Relaxed structures: amorphous As24Ge11.5Ga11S53.5

A learned potential made each cell by melting and quenching, and set its density. DFT then relaxed only the atoms.

A cell of the glass (As19Ga9Ge9S43), relaxed in r2SCAN-D3:
80
Lattice="12.767 0 0 0 12.767 0 0 0 12.767" pbc="T T T"
S 3.898 9.63 0.067
S 1.756 2.498 0.274
Ga 2.657 0.345 0.499
Ge 10.27 8.882 0.708
As 2.553 5.879 0.83
Ge 12.322 11.136 0.784
S 6.847 3.395 1.137
S 7.211 10.665 1.123
S 4.779 0.326 1.168
Ga 12.417 2.755 1.236
S 6.142 6.832 1.276
Ge 5.035 10.923 1.564
As 3.269 3.631 1.737
S 10.508 10.969 1.949
S 1.441 11.769 1.955
S 12.321 4.772 2.168
S 2.916 7.332 2.523
S 11.534 1.374 2.814
Ga 5.113 6.716 3.284
S 12.382 8.397 3.467
S 4.218 10.304 3.559
Ga 0.659 0.41 3.746
S 9.41 4.537 3.694
As 11.414 3.68 3.947
S 4.692 4.695 4.238
Ga 1.364 7.259 4.313
S 5.202 1.057 4.493
S 1.791 2.137 4.489
S 6.69 7.757 4.535
S 7.661 11.225 4.529
Ge 5.983 9.806 4.874
S 8.829 1.518 5.035
As 10.987 8.998 5.045
S 12.764 11.536 5.182
Ge 7.931 3.625 5.283
S 1.046 5.296 5.365
Ge 6.997 0.369 5.534
Ga 3.501 1.625 5.878
S 10.285 7.123 5.895
S 2.498 8.305 5.971
As 4.812 5.101 6.463
As 11.75 0.068 6.643
Ge 2.568 6.195 6.733
S 5.28 9.82 6.994
S 2.938 12.567 7.246
As 11.425 4.095 7.264
S 4.098 3.196 7.395
S 9.22 4.362 7.535
S 9 10.208 7.504
S 6.824 0.422 7.754
As 12.463 9.409 7.845
Ga 9.418 7.898 7.9
Ga 6.794 11.003 8.098
As 1.011 0.014 8.184
As 10.839 11.197 8.394
S 7.355 7.287 8.501
Ge 12.431 5.812 8.816
S 1.885 5.945 8.88
S 0.986 1.954 9.342
As 7.625 5.219 9.279
As 11.629 2.768 9.37
As 11.328 7.91 9.44
S 2.937 9.651 9.351
As 0.965 10.621 9.714
As 9.497 1.105 9.853
S 7.744 2.269 10.413
S 6.222 11.138 10.457
S 12.011 4.519 10.681
Ge 3.994 10.804 10.957
S 2.807 12.651 11.044
S 8.574 5.669 11.22
S 9.261 9.92 11.442
S 12.132 12.731 11.945
As 7.155 9.464 11.969
As 9.962 0.473 12.237
Ga 8.292 3.618 12.215
As 4.785 6.153 12.444
As 5.002 3.592 12.631
S 10.392 2.685 12.742
S 12.541 9.156 12.667

A cell of the glass (As19Ga9Ge9S42), relaxed in r2SCAN-D3:
79
Lattice="12.7113 0 0 0 12.7113 0 0 0 12.7113" pbc="T T T"
S 9.55 2.269 0.816
Ge 6.353 6.863 0.756
S 7.664 8.589 1.147
S 4.1 3.783 1.182
Ga 10.231 4.371 1.495
S 4.355 11.153 1.577
S 11.301 7.467 1.735
S 6.25 1.071 1.854
S 0.523 10.821 1.97
S 9.628 10.862 1.972
As 3.201 5.664 2.095
As 3.318 9.193 2.105
As 8.344 1.556 2.496
S 12.227 3.881 2.687
Ga 11.444 9.602 2.65
S 8.684 5.355 2.783
Ge 4.925 2.578 2.858
As 5.436 6.22 2.946
S 2.892 1.467 3.212
As 6.986 9.502 3.167
S 11.656 0.613 3.504
Ge 3.522 11.922 3.504
Ge 9.701 12.321 3.563
As 1.751 10.232 3.738
As 4.897 8.389 3.832
Ge 8.072 3.549 3.896
S 2.572 5.107 4.221
Ga 11.277 2.568 4.439
As 0.32 5.21 4.415
S 5.984 3.334 4.694
S 7.943 8.234 4.74
S 11.588 9.151 4.848
S 5.234 12.092 4.993
Ga 1.977 1.776 5.401
S 8.855 11.837 5.488
S 9.454 3.204 5.585
Ga 9.533 9.598 5.591
S 0.276 3.335 5.82
S 1.056 12.471 5.864
S 3.634 2.382 6.743
Ge 4.304 0.282 6.818
S 3.175 9.709 6.755
As 2.351 11.654 7.563
S 1.469 6.138 7.824
S 9.345 9.389 7.893
Ga 1.867 8.361 7.983
S 12.614 9.522 8.352
As 6.134 0.496 8.456
As 8.614 0.985 8.462
S 7.666 4.34 8.609
As 10.93 7.985 8.566
As 0.662 1.576 8.839
As 6.69 10.881 8.886
S 11.662 0.155 9.105
S 6.496 7.708 9.211
S 12.227 3.434 9.334
S 4.441 4.678 9.323
Ge 2.622 5.851 9.735
As 8.428 2.893 10.02
Ga 6.375 5.613 10.102
S 2.716 8.126 10.12
Ga 12.497 11.037 10.151
As 8.519 11.963 10.274
S 5.01 10.729 10.371
Ge 4.944 8.526 10.468
As 5.815 1.623 10.725
As 10.118 8.281 10.972
Ge 1.691 0.937 11.067
S 1.672 11.444 11.276
Ga 0.107 3.748 11.477
S 10.964 10.229 11.603
S 1.838 5.191 11.682
S 7.169 0.163 11.808
S 3.924 1.061 11.774
S 10.965 5.082 12.142
S 7.279 5.311 12.151
As 11.956 7.213 12.331
S 4.518 7.576 12.411
S 0.504 1.891 12.673

A cell of the glass (As19Ga9Ge9S43), relaxed in r2SCAN-D3:
80
Lattice="12.767 0 0 0 12.767 0 0 0 12.767" pbc="T T T"
S 12.251 8.161 0.006
Ge 3.095 12.251 0.217
S 1.237 0.707 0.537
As 0.934 4.59 0.453
S 10.143 1.18 0.593
As 3.639 8.434 0.746
S 5.774 9.147 0.703
As 8.571 4.858 0.763
As 3.102 3.409 0.991
As 12.048 10.172 1.211
S 7.037 1.779 1.7
S 9.894 10.279 1.745
S 4.458 12.471 1.954
As 9.047 2.74 2.141
As 12.514 3.351 2.272
As 1.695 6.106 2.28
S 9.447 6.334 2.275
S 3.728 5.081 2.396
Ge 5.202 10.423 2.427
As 1.782 1.836 2.459
Ge 9.643 12.507 2.554
As 3.514 8.841 3.287
As 0.106 9.022 3.343
S 1.893 10.381 3.481
S 7.198 10.935 3.46
S 0.373 4.981 3.724
Ge 8.265 6.07 4.135
S 11.905 12.451 4.13
S 7.495 3.985 4.302
S 6.416 7.276 4.383
S 5.208 1.193 4.986
As 11.483 10.322 4.99
Ga 7.327 9.175 5.097
Ga 6.638 12.345 5.264
S 10.959 3.25 5.402
S 1.556 1.931 5.617
S 9.905 6.736 5.579
Ga 12.078 1.374 5.74
Ga 8.799 2.927 5.883
S 8.673 0.549 5.975
As 9.52 8.788 6.202
S 6.367 10.557 6.646
S 4.548 4.836 6.729
S 0 10.155 6.769
S 3.572 8.315 6.895
Ga 4.464 0.978 7.077
S 0.741 4.877 7.414
As 1.782 2.936 7.544
S 3.028 12.077 7.522
Ga 4.329 10.274 7.804
S 7.951 3.605 7.874
S 11.751 0.752 7.997
Ge 4.722 6.75 7.985
As 4.141 3.224 8.223
S 6.919 7.27 8.184
Ge 8.545 0.288 8.292
Ga 11.56 11.17 8.43
S 9.287 10.964 8.483
S 6.268 0.425 8.671
As 0.729 1.493 9.332
As 9.167 2.521 9.416
Ge 0.554 5.16 9.618
S 11.883 6.868 9.619
S 5.088 9.935 9.93
As 7.603 6.294 10.115
As 3.88 7.046 10.316
S 12.569 3.18 10.471
S 12.367 10.873 10.491
Ge 5.716 11.949 10.503
S 2.553 5.17 10.627
Ge 0.715 8.878 10.698
S 7.586 2.729 10.984
S 8.654 8.066 11.091
S 4.031 0.497 11.222
S 5.652 6.199 11.396
Ga 10.555 6.989 11.581
S 7.503 11.762 11.766
S 10.468 4.871 12.334
Ga 7.934 1.082 12.508
S 2.425 10.137 12.588

A cell of the glass (As19Ga9Ge9S42), relaxed in r2SCAN-D3:
79
Lattice="12.7113 0 0 0 12.7113 0 0 0 12.7113" pbc="T T T"
As 5.171 5.114 0.122
S 7.567 8.037 0.151
S 2.498 10.019 0.337
Ga 11.478 4.901 0.394
S 12.358 7.046 0.515
S 3.364 6.165 0.995
Ga 10.297 1.729 1.189
As 10.978 10.906 1.48
As 6.938 6.351 1.568
S 8.009 1.206 1.793
As 4.945 0.359 1.978
S 10.983 3.63 2.133
S 11.554 0.194 2.271
Ga 2.177 10.435 2.522
S 2.668 0.05 2.642
As 7.11 3.188 2.601
S 4.917 2.517 2.698
S 10.047 7.385 2.799
As 12.239 7.535 2.795
S 5.641 7.677 2.788
S 12.56 9.939 2.891
S 5.991 11.92 3.608
As 7.919 0.299 4.022
S 3.568 9.55 4.024
As 2.176 6.831 4.434
S 7.902 9.594 4.603
S 1.445 2.367 4.744
As 4.092 5.193 4.743
Ge 2.454 0.417 4.86
S 0.443 5.35 4.869
Ga 9.142 7.686 4.904
As 7.349 2.538 5.021
As 5.747 7.14 5.034
S 9.597 2.851 5.257
S 7.676 5.974 5.264
S 1.122 11.564 5.696
S 10.603 11.419 5.901
S 4.291 0.66 6.017
Ga 2.694 9.973 6.078
S 11.074 8.166 6.283
Ge 8.554 10.653 6.387
S 2.017 7.73 6.555
Ga 12.685 6.526 6.714
Ge 2.086 3.018 6.807
S 3.707 4.609 6.882
S 7.531 12.524 7.062
Ge 10.158 2.621 7.431
S 4.369 10.267 7.584
As 2.841 0.85 7.795
Ge 12.564 3.397 7.82
As 11.282 11.457 8.007
S 8.444 9.244 8.153
Ge 9.36 0.382 8.346
As 10.61 8.97 8.439
S 12.331 5.481 8.635
S 8.979 4.066 8.663
As 4.674 1.643 9.223
S 12.684 1.725 9.315
S 5.499 7.488 9.418
Ge 3.715 10.48 9.705
S 1.5 10.945 9.741
S 2.23 7.299 10.311
S 3.482 3.15 10.398
Ge 8.132 0.611 10.54
As 6.118 5.622 10.515
Ga 9.016 3.37 10.802
S 6.848 11.531 10.815
Ga 1.447 2.299 10.878
As 4.722 12.449 10.946
As 4.115 8.343 10.997
As 8.215 6.883 11.096
S 6.993 2.37 11.225
S 10.225 1.486 11.605
S 0.482 4.305 11.724
Ge 1.16 11.398 11.892
S 11.724 10.745 12.061
Ga 1.745 6.177 12.173
S 9.256 5.092 12.271
S 1.579 0.758 12.516

A cell of the glass (As20Ga8Ge10S44), relaxed in r2SCAN-D3:
82
Lattice="12.877 0 0 0 12.877 0 0 0 12.877" pbc="T T T"
As 9.517 11.392 0.102
S 4.114 11.831 0.067
S 0 7.368 0.16
S 7.411 10.875 0.615
S 12.813 2.21 0.737
S 3.646 8.412 0.719
S 6.428 1.707 0.928
Ge 10.862 8.338 0.951
Ge 11.034 4.034 1.082
S 0.951 10.654 1.165
S 9.273 6.8 1.272
S 2.891 5.219 1.958
Ga 0.825 6.273 2.047
S 2.391 0.956 2.191
S 9.632 2.616 2.371
Ga 4.246 12.263 2.365
As 0.045 0.646 2.502
S 11.166 9.451 2.835
S 12.096 5.076 2.858
As 6.186 0.74 2.952
Ga 1.684 10.027 3.227
As 7.036 8.734 3.448
As 8.68 6.881 3.453
As 3.63 6.725 3.617
S 3.895 10.521 3.736
As 4.637 2.493 3.766
S 1.516 7.704 3.8
S 12.793 2.02 4.287
Ge 10.564 2.482 4.323
As 8.357 10.645 4.31
As 10.788 7.822 4.414
S 0.724 11.376 4.713
S 6.37 3.472 4.855
S 9.404 0.849 5.396
S 10.226 4.417 5.379
S 3.332 5.313 5.38
S 6.066 8.051 5.38
Ga 2.832 11.913 5.431
As 3.282 1.452 5.634
As 10.029 9.679 5.822
S 6.952 11.269 5.931
As 5.463 5.03 6.205
As 5.193 1.115 7.095
As 6.498 9.428 7.126
As 11.307 4.154 7.339
Ge 10.21 1.092 7.439
S 3.419 10.91 7.4
S 12.386 0.637 7.532
As 8.828 8.883 7.823
As 8.537 6.404 7.935
Ge 4.859 3.356 7.97
S 10.802 6.217 8.074
S 1.343 7.286 8.122
S 12.638 10.073 8.131
S 9.638 2.991 8.402
S 2.677 3.876 8.5
S 9.609 12.16 8.763
As 4.154 12.491 8.782
S 4.852 6.924 9.096
Ge 11.94 11.945 9.059
S 2.054 0.422 9.2
Ga 2.776 6.128 9.434
S 6.201 3.533 9.724
As 0.25 8.465 9.702
Ge 2.04 2.43 10.144
S 8.2 6.555 10.18
S 12.83 3.087 10.324
Ge 6.158 5.678 10.378
S 6.822 12.834 10.467
S 2 9.543 10.687
Ge 8.954 12.808 10.969
S 12.3 12.202 11.203
S 2.112 5.66 11.495
Ga 11.834 1.523 11.623
S 9.621 1.916 11.616
S 3.445 2.35 11.921
S 10.268 9.459 12.005
S 5.892 5.648 12.575
Ga 6.276 12.694 12.639
As 2.393 0.533 12.739
Ga 3.769 6.266 12.838
Ge 1.701 9.016 12.802

A cell of the glass (As19Ga9Ge9S43), relaxed in r2SCAN-D3:
80
Lattice="12.767 0 0 0 12.767 0 0 0 12.767" pbc="T T T"
Ge 8.003 10.438 0.316
S 5.917 9.487 0.422
As 11.844 12.518 0.428
Ge 11.556 10.021 0.456
S 8.841 2.824 0.652
As 5.949 7.079 0.658
S 2.303 9.527 0.659
S 7.821 12.593 0.825
Ga 10.047 4.645 1.231
Ge 2.738 3.966 1.392
S 12.185 3.929 1.548
S 9.585 9.425 1.487
S 5.44 4.129 1.841
S 12.723 7.17 2.046
Ga 3.963 10.323 1.962
S 4.414 12.57 2.108
As 0.573 9.368 2.153
S 0.45 12.476 2.223
Ga 7.506 3.391 2.286
Ge 6.543 12.438 2.604
S 3.081 6.078 2.715
S 2.019 2.784 3.234
S 8.922 4.992 3.315
As 7.825 7.072 3.341
Ge 0.364 4.188 3.57
As 11.822 0.578 3.774
S 7.295 1.54 3.796
Ga 4.888 5.069 3.83
As 1.13 6.544 3.848
S 7.194 10.796 3.901
S 3.762 9.397 3.956
S 10.236 11.803 4.222
As 11.086 9.769 4.73
S 6.306 6.507 4.858
Ga 5.303 10.488 5.073
As 9.005 8.379 5.273
S 0.598 0.335 5.445
S 4.36 3.515 5.442
S 11.849 3.709 5.36
Ge 5.786 1.891 5.485
S 10.422 6.745 5.834
S 4.691 12.69 6.057
Ge 12.619 2.047 6.627
S 1.809 9.375 6.604
S 1.757 5.935 6.853
S 11.312 10.315 6.942
As 3.241 7.661 7.002
S 5.813 9.452 6.989
S 7.05 1.977 7.29
S 10.773 1.515 7.708
As 12.711 8.752 7.74
As 7.581 10.643 7.691
Ge 6.267 12.713 7.782
S 1.616 2.392 8.093
As 10.107 6.878 8.083
As 7.939 5.546 8.237
Ga 2.58 4.594 8.415
S 11.616 5.225 8.442
S 4.801 4.647 8.762
Ga 10.475 3.279 9.045
S 3.35 7.982 9.258
S 8.435 3.905 9.678
S 12.554 12.069 9.818
Ge 4.901 6.53 9.942
As 0.49 9.891 9.9
S 5.565 12.601 9.862
As 7.248 7.248 9.957
As 6.537 10.481 9.965
Ga 1.026 2.566 10.377
S 1.868 4.689 10.614
Ga 12.403 5.309 10.63
S 8.581 10.714 10.946
S 11.65 3.082 11.047
As 11.353 8.805 11.052
S 0.136 7.25 11.537
As 1.059 12.121 11.711
S 2.177 1.305 11.751
As 7.555 5.783 11.929
S 4.227 6.548 12.109
S 9.654 6.33 12.506
